Relaxed structures from a DFT study of Cr(CO)6 adsorbed on fluorinated α-Al2O3(0001), with 15.3 bridging F per nm²

They can include metastable forms and reference structures, such as a clean host or a free molecule. Learned potentials proposed many of the starting structures, and made any amorphous part.

A slab (Al42C6CrF42O48), relaxed in r2SCAN+rVV10 with the first 28 atoms held:
139
Lattice="12.5758 0 0 -6.2879 10.891 0 0 0 27" pbc="T T F"
F 10.91 0.639 5
F 1.387 1.123 5.001
F 3.873 1.349 5.001
F 6.419 2.195 5.001
F 9.472 2.679 5
F -0.618 2.905 5
F 1.928 3.751 5
F 4.981 4.235 5
F 7.466 4.461 5
F -2.563 5.307 5
F 0.489 5.791 5
F 2.975 6.017 5
F 5.521 6.863 5
F -4.002 7.347 5
F -1.516 7.573 5
F 1.03 8.419 5.001
F 4.082 8.903 5
F 6.568 9.129 5
F -3.462 9.975 5
F -0.409 10.459 5
F 2.077 10.684 5
Al 5.391 1.038 5.824
Al 0.899 2.593 5.824
Al 8.984 4.149 5.824
Al 4.492 5.705 5.824
Al 0.001 7.261 5.824
Al -4.49 8.817 5.824
Al 3.594 10.373 5.824
Al 2.696 0.519 6.153
Al 10.78 2.075 6.152
Al 6.289 3.631 6.153
Al 1.797 5.186 6.152
Al -2.694 6.742 6.152
Al 5.391 8.298 6.152
Al 0.899 9.854 6.153
O 4.28 0.077 7.066
O 6.778 0.557 7.066
O 9.605 0.924 7.066
O -0.211 1.632 7.066
O 2.287 2.113 7.066
O 5.113 2.481 7.066
O 7.873 3.188 7.066
O 10.371 3.668 7.066
O 0.622 4.036 7.066
O 3.381 4.744 7.066
O 5.88 5.224 7.066
O 8.707 5.592 7.065
O -1.11 6.3 7.066
O 1.389 6.779 7.066
O 4.215 7.148 7.066
O 6.975 7.856 7.066
O -3.102 8.336 7.066
O -0.276 8.703 7.066
O 2.484 9.412 7.066
O 4.982 9.891 7.066
O -4.767 10.259 7.066
Al 0.001 0 7.88
Al 8.085 1.557 7.882
Al 3.594 3.113 7.881
Al -0.897 4.668 7.881
Al 7.187 6.224 7.881
Al 2.696 7.78 7.882
Al -1.796 9.336 7.882
Al 5.39 1.039 8.425
Al 0.899 2.594 8.425
Al 8.983 4.15 8.426
Al 4.492 5.706 8.426
Al 0 7.26 8.425
Al -4.49 8.817 8.426
Al 3.595 10.373 8.425
O 8.361 0.115 9.239
O 11.19 0.482 9.24
O 1.113 0.962 9.241
O 3.87 1.671 9.24
O 6.697 2.038 9.242
O 9.197 2.518 9.242
O -0.621 3.224 9.241
O 2.205 3.595 9.242
O 4.706 4.074 9.242
O 7.463 4.782 9.241
O -2.286 5.15 9.242
O 0.214 5.629 9.241
O 2.972 6.337 9.243
O 5.799 6.707 9.242
O 8.299 7.185 9.242
O -1.519 7.892 9.243
O 1.309 8.262 9.24
O 3.808 8.742 9.243
O 6.566 9.448 9.242
O -3.183 9.818 9.242
O -0.685 10.296 9.24
Al 0.899 9.855 10.149
Al 2.697 0.52 10.161
Al 10.781 2.074 10.161
Al 6.289 3.632 10.162
Al 1.797 5.188 10.162
Al -2.694 6.743 10.163
Al 5.391 8.299 10.163
Al 0.003 0 10.476
Al 8.085 1.558 10.48
Al 3.594 3.114 10.476
Al -0.898 4.667 10.476
Al 7.187 6.224 10.476
Al 2.697 7.781 10.48
Al -1.796 9.336 10.48
F 7.049 0.399 11.305
F 9.604 1.234 11.303
F -0.484 1.469 11.31
F 2.565 1.959 11.31
F 5.108 2.799 11.312
F 7.6 3.03 11.306
F -1.926 3.511 11.31
F 0.616 4.355 11.311
F 3.107 4.582 11.311
F 6.157 5.07 11.31
F 8.702 5.91 11.311
F -1.383 6.136 11.312
F 1.661 6.627 11.307
F 4.212 7.467 11.31
F 6.702 7.693 11.311
F -2.824 8.18 11.311
F -0.273 9.018 11.305
F 2.211 9.26 11.303
F 5.261 9.738 11.312
F -4.77 10.579 11.31
F -2.276 10.812 11.303
O 8.109 1.459 13.815
O 2.498 8.009 13.896
O -1.563 9.562 13.877
C 7.771 0.567 14.444
C 1.904 8.775 14.5
C -0.614 9.74 14.489
Cr 0.932 10.021 15.548
C 6.253 0.364 16.612
C 2.469 10.294 16.622
C 0.387 8.616 16.697
O 5.67 1.109 17.251
O 3.396 10.46 17.267
O 0.059 7.773 17.393

A slab (Al42C6CrF42O48), relaxed in r2SCAN+rVV10 with the first 28 atoms held:
139
Lattice="12.5758 0 0 -6.2879 10.891 0 0 0 27" pbc="T T F"
F 10.91 0.639 5
F 1.387 1.123 5.001
F 3.873 1.349 5.001
F 6.419 2.195 5.001
F 9.472 2.679 5
F -0.618 2.905 5
F 1.928 3.751 5
F 4.981 4.235 5
F 7.466 4.461 5
F -2.563 5.307 5
F 0.489 5.791 5
F 2.975 6.017 5
F 5.521 6.863 5
F -4.002 7.347 5
F -1.516 7.573 5
F 1.03 8.419 5.001
F 4.082 8.903 5
F 6.568 9.129 5
F -3.462 9.975 5
F -0.409 10.459 5
F 2.077 10.684 5
Al 5.391 1.038 5.824
Al 0.899 2.593 5.824
Al 8.984 4.149 5.824
Al 4.492 5.705 5.824
Al 0.001 7.261 5.824
Al -4.49 8.817 5.824
Al 3.594 10.373 5.824
Al 2.696 0.519 6.153
Al 10.78 2.075 6.152
Al 6.289 3.631 6.153
Al 1.797 5.186 6.152
Al -2.694 6.742 6.152
Al 5.39 8.298 6.152
Al 0.899 9.854 6.153
O 4.28 0.076 7.066
O 6.778 0.556 7.066
O 9.604 0.924 7.066
O -0.212 1.632 7.066
O 2.287 2.112 7.066
O 5.113 2.48 7.066
O 7.873 3.188 7.066
O 10.371 3.668 7.066
O 0.622 4.036 7.066
O 3.381 4.744 7.065
O 5.88 5.224 7.066
O 8.706 5.592 7.065
O -1.11 6.3 7.066
O 1.389 6.78 7.066
O 4.215 7.148 7.066
O 6.975 7.856 7.066
O -3.103 8.336 7.066
O -0.276 8.704 7.066
O 2.483 9.412 7.066
O 4.981 9.891 7.065
O -4.768 10.259 7.066
Al 0 0 7.881
Al 8.085 1.556 7.882
Al 3.594 3.112 7.88
Al -0.898 4.668 7.882
Al 7.187 6.224 7.882
Al 2.695 7.78 7.881
Al -1.796 9.335 7.881
Al 5.39 1.037 8.426
Al 0.899 2.594 8.426
Al 8.983 4.149 8.425
Al 4.492 5.706 8.425
Al 0.001 7.261 8.425
Al -4.491 8.817 8.426
Al 3.593 10.372 8.425
O 8.361 0.113 9.242
O 11.189 0.483 9.24
O 1.113 0.962 9.243
O 3.87 1.668 9.243
O 6.697 2.038 9.242
O 9.195 2.517 9.24
O -0.621 3.225 9.243
O 2.206 3.594 9.242
O 4.705 4.072 9.239
O 7.463 4.782 9.24
O -2.285 5.149 9.24
O 0.214 5.629 9.242
O 2.972 6.336 9.242
O 5.798 6.707 9.242
O 8.299 7.185 9.242
O -1.52 7.893 9.24
O 1.307 8.262 9.242
O 3.807 8.741 9.242
O 6.564 9.449 9.241
O -3.185 9.818 9.242
O -0.685 10.296 9.242
Al 2.695 0.519 10.164
Al 10.779 2.074 10.157
Al 6.288 3.632 10.155
Al 1.797 5.186 10.164
Al -2.693 6.742 10.157
Al 5.39 8.299 10.163
Al 0.898 9.854 10.164
Al 0 0.002 10.476
Al 8.084 1.555 10.48
Al 3.595 3.111 10.476
Al -0.897 4.668 10.48
Al 7.186 6.225 10.48
Al 2.695 7.78 10.477
Al -1.797 9.335 10.476
F 7.051 0.401 11.308
F 9.602 1.242 11.307
F -0.487 1.471 11.31
F 2.567 1.957 11.312
F 5.111 2.799 11.31
F 7.603 3.035 11.305
F -1.936 3.512 11.306
F 0.619 4.351 11.309
F 3.11 4.58 11.311
F 6.153 5.066 11.304
F 8.706 5.903 11.307
F -1.384 6.142 11.305
F 1.667 6.624 11.312
F 4.211 7.467 11.311
F 6.703 7.697 11.307
F -2.826 8.178 11.31
F -0.283 9.02 11.311
F 2.208 9.248 11.312
F 5.259 9.739 11.31
F -4.774 10.579 11.312
F -2.283 10.802 11.312
O 7.226 6.056 13.844
O 8.131 1.764 13.859
O -1.202 4.695 13.865
C 8.421 2.683 14.473
C -2.145 4.496 14.477
C 7.86 5.337 14.464
Cr 8.896 4.173 15.542
C 9.923 3.027 16.648
C 7.378 3.855 16.63
C -3.208 5.644 16.639
O 10.541 2.335 17.314
O 6.462 3.664 17.285
O -2.925 6.532 17.299

A slab (Al42C6CrF42O48), relaxed in r2SCAN+rVV10 with the first 28 atoms held:
139
Lattice="12.5758 0 0 -6.2879 10.891 0 0 0 27" pbc="T T F"
F 10.91 0.639 5
F 1.387 1.123 5.001
F 3.873 1.349 5.001
F 6.419 2.195 5.001
F 9.472 2.679 5
F -0.618 2.905 5
F 1.928 3.751 5
F 4.981 4.235 5
F 7.466 4.461 5
F -2.563 5.307 5
F 0.489 5.791 5
F 2.975 6.017 5
F 5.521 6.863 5
F -4.002 7.347 5
F -1.516 7.573 5
F 1.03 8.419 5.001
F 4.082 8.903 5
F 6.568 9.129 5
F -3.462 9.975 5
F -0.409 10.459 5
F 2.077 10.684 5
Al 5.391 1.038 5.824
Al 0.899 2.593 5.824
Al 8.984 4.149 5.824
Al 4.492 5.705 5.824
Al 0.001 7.261 5.824
Al -4.49 8.817 5.824
Al 3.594 10.373 5.824
Al 2.696 0.519 6.153
Al 10.78 2.075 6.152
Al 6.289 3.631 6.153
Al 1.797 5.186 6.152
Al -2.694 6.742 6.152
Al 5.39 8.298 6.152
Al 0.899 9.854 6.153
O 4.28 0.076 7.066
O 6.778 0.556 7.066
O 9.605 0.924 7.066
O -0.212 1.632 7.066
O 2.287 2.112 7.066
O 5.113 2.48 7.066
O 7.873 3.188 7.066
O 10.371 3.668 7.065
O 0.622 4.036 7.066
O 3.381 4.744 7.066
O 5.88 5.224 7.066
O 8.706 5.592 7.066
O -1.11 6.3 7.066
O 1.388 6.78 7.066
O 4.215 7.148 7.066
O 6.975 7.856 7.066
O -3.103 8.335 7.065
O -0.276 8.704 7.065
O 2.483 9.411 7.066
O 4.982 9.891 7.066
O -4.768 10.259 7.066
Al 0.001 0 7.881
Al 8.086 1.556 7.881
Al 3.594 3.113 7.882
Al -0.898 4.668 7.881
Al 7.187 6.223 7.881
Al 2.696 7.779 7.882
Al -1.796 9.335 7.877
Al 5.391 1.038 8.425
Al 0.899 2.594 8.425
Al 8.983 4.149 8.425
Al 4.492 5.705 8.426
Al 0.002 7.26 8.425
Al -4.492 8.816 8.425
Al 3.594 10.372 8.425
O 8.362 0.113 9.241
O 11.188 0.483 9.242
O 1.112 0.962 9.24
O 3.87 1.667 9.243
O 6.698 2.039 9.242
O 9.197 2.517 9.242
O -0.621 3.224 9.242
O 2.206 3.594 9.243
O 4.706 4.073 9.241
O 7.464 4.781 9.242
O -2.286 5.149 9.241
O 0.214 5.628 9.242
O 2.972 6.336 9.241
O 5.799 6.706 9.241
O 8.3 7.185 9.243
O -1.519 7.892 9.241
O 1.306 8.262 9.243
O 3.806 8.741 9.243
O 6.565 9.448 9.242
O -3.184 9.817 9.24
O -0.684 10.297 9.241
Al 2.694 0.519 10.16
Al 10.78 2.075 10.163
Al 6.289 3.631 10.164
Al 1.798 5.186 10.165
Al -2.694 6.74 10.161
Al 5.39 8.298 10.165
Al 0.901 9.855 10.161
Al -0.001 0 10.477
Al 8.085 1.557 10.477
Al 3.595 3.112 10.478
Al -0.896 4.667 10.477
Al 7.187 6.225 10.477
Al 2.695 7.778 10.478
Al -1.796 9.335 10.468
F 7.059 0.4 11.309
F 9.6 1.242 11.311
F -0.485 1.469 11.31
F 2.568 1.955 11.313
F 5.11 2.799 11.309
F 7.601 3.026 11.311
F -1.927 3.513 11.31
F 0.617 4.353 11.311
F 3.109 4.58 11.311
F 6.158 5.069 11.311
F 8.702 5.913 11.313
F -1.386 6.134 11.308
F 1.666 6.623 11.309
F 4.209 7.466 11.311
F 6.7 7.693 11.309
F -2.815 8.179 11.314
F -0.285 9.031 11.313
F 2.207 9.246 11.313
F 5.258 9.737 11.311
F -4.773 10.581 11.308
F -2.288 10.796 11.313
O -4.35 8.934 13.737
O 5.379 0.836 13.75
O -0.218 7.364 13.758
C -0.837 8.122 14.347
C -3.388 9.094 14.332
C -1.265 10.817 14.341
Cr -1.837 9.347 15.397
C -2.395 7.91 16.495
C -0.322 9.592 16.506
C -2.816 10.547 16.485
O 2.882 0.38 17.143
O -2.731 7.044 17.16
O 0.59 9.74 17.177

A slab (Al42C6CrF42O48), relaxed in r2SCAN+rVV10 with the first 28 atoms held:
139
Lattice="12.5758 0 0 -6.2879 10.891 0 0 0 27" pbc="T T F"
F 10.91 0.639 5
F 1.387 1.123 5.001
F 3.873 1.349 5.001
F 6.419 2.195 5.001
F 9.472 2.679 5
F -0.618 2.905 5
F 1.928 3.751 5
F 4.981 4.235 5
F 7.466 4.461 5
F -2.563 5.307 5
F 0.489 5.791 5
F 2.975 6.017 5
F 5.521 6.863 5
F -4.002 7.347 5
F -1.516 7.573 5
F 1.03 8.419 5.001
F 4.082 8.903 5
F 6.568 9.129 5
F -3.462 9.975 5
F -0.409 10.459 5
F 2.077 10.684 5
Al 5.391 1.038 5.824
Al 0.899 2.593 5.824
Al 8.984 4.149 5.824
Al 4.492 5.705 5.824
Al 0.001 7.261 5.824
Al -4.49 8.817 5.824
Al 3.594 10.373 5.824
Al 2.696 0.518 6.153
Al 10.78 2.074 6.152
Al 6.289 3.631 6.153
Al 1.797 5.186 6.152
Al -2.694 6.742 6.152
Al 5.391 8.298 6.152
Al 0.899 9.854 6.153
O 4.28 0.076 7.066
O 6.778 0.556 7.066
O 9.604 0.924 7.066
O -0.212 1.632 7.066
O 2.287 2.112 7.065
O 5.114 2.48 7.066
O 7.873 3.188 7.066
O 10.371 3.667 7.065
O 0.622 4.036 7.065
O 3.381 4.744 7.065
O 5.88 5.224 7.066
O 8.706 5.591 7.065
O -1.11 6.3 7.065
O 1.389 6.78 7.065
O 4.215 7.147 7.065
O 6.975 7.856 7.065
O -3.103 8.335 7.066
O -0.276 8.703 7.066
O 2.483 9.412 7.066
O 4.982 9.892 7.065
O -4.768 10.259 7.066
Al 0.001 0 7.882
Al 8.085 1.556 7.881
Al 3.594 3.111 7.879
Al -0.898 4.668 7.879
Al 7.187 6.224 7.882
Al 2.696 7.78 7.879
Al -1.796 9.335 7.882
Al 5.391 1.037 8.425
Al 0.898 2.592 8.425
Al 8.983 4.149 8.425
Al 4.493 5.705 8.425
Al 0 7.262 8.425
Al -4.491 8.817 8.425
Al 3.594 10.373 8.425
O 8.361 0.112 9.242
O 11.188 0.482 9.241
O 1.113 0.961 9.241
O 3.87 1.668 9.24
O 6.697 2.039 9.242
O 9.197 2.517 9.242
O -0.621 3.225 9.242
O 2.205 3.594 9.24
O 4.704 4.073 9.242
O 7.463 4.78 9.241
O -2.286 5.15 9.239
O 0.215 5.63 9.24
O 2.973 6.335 9.24
O 5.799 6.706 9.242
O 8.298 7.184 9.241
O -1.52 7.892 9.241
O 1.308 8.261 9.243
O 3.808 8.741 9.24
O 6.565 9.448 9.241
O -3.184 9.817 9.242
O -0.684 10.296 9.241
Al 2.696 0.517 10.163
Al 10.78 2.074 10.163
Al 6.288 3.631 10.164
Al 1.798 5.186 10.155
Al -2.696 6.743 10.162
Al 5.392 8.299 10.163
Al 0.899 9.854 10.164
Al 0.001 0.001 10.478
Al 8.085 1.556 10.476
Al 3.594 3.109 10.473
Al -0.9 4.668 10.472
Al 7.186 6.223 10.478
Al 2.698 7.781 10.473
Al -1.795 9.334 10.478
F 7.057 0.401 11.311
F 9.599 1.242 11.311
F -0.486 1.47 11.308
F 2.567 1.956 11.308
F 5.106 2.799 11.312
F 7.599 3.024 11.311
F -1.925 3.514 11.311
F 0.615 4.365 11.312
F 3.1 4.573 11.312
F 6.157 5.068 11.309
F 8.701 5.909 11.31
F -1.386 6.135 11.307
F 1.678 6.621 11.313
F 4.211 7.468 11.308
F 6.702 7.693 11.31
F -2.826 8.18 11.31
F -0.28 9.021 11.309
F 2.21 9.246 11.312
F 5.259 9.737 11.31
F -4.772 10.577 11.31
F -2.281 10.804 11.31
O 0.962 2.751 13.757
O 4.222 5.704 13.769
O 0.046 7.055 13.759
C 1.258 3.673 14.364
C 3.275 5.497 14.373
C 0.691 6.333 14.365
Cr 1.737 5.165 15.433
C 2.766 4.015 16.53
C 0.222 4.842 16.522
C 2.208 6.633 16.533
O 3.386 3.319 17.19
O -0.692 4.647 17.178
O 2.492 7.519 17.194
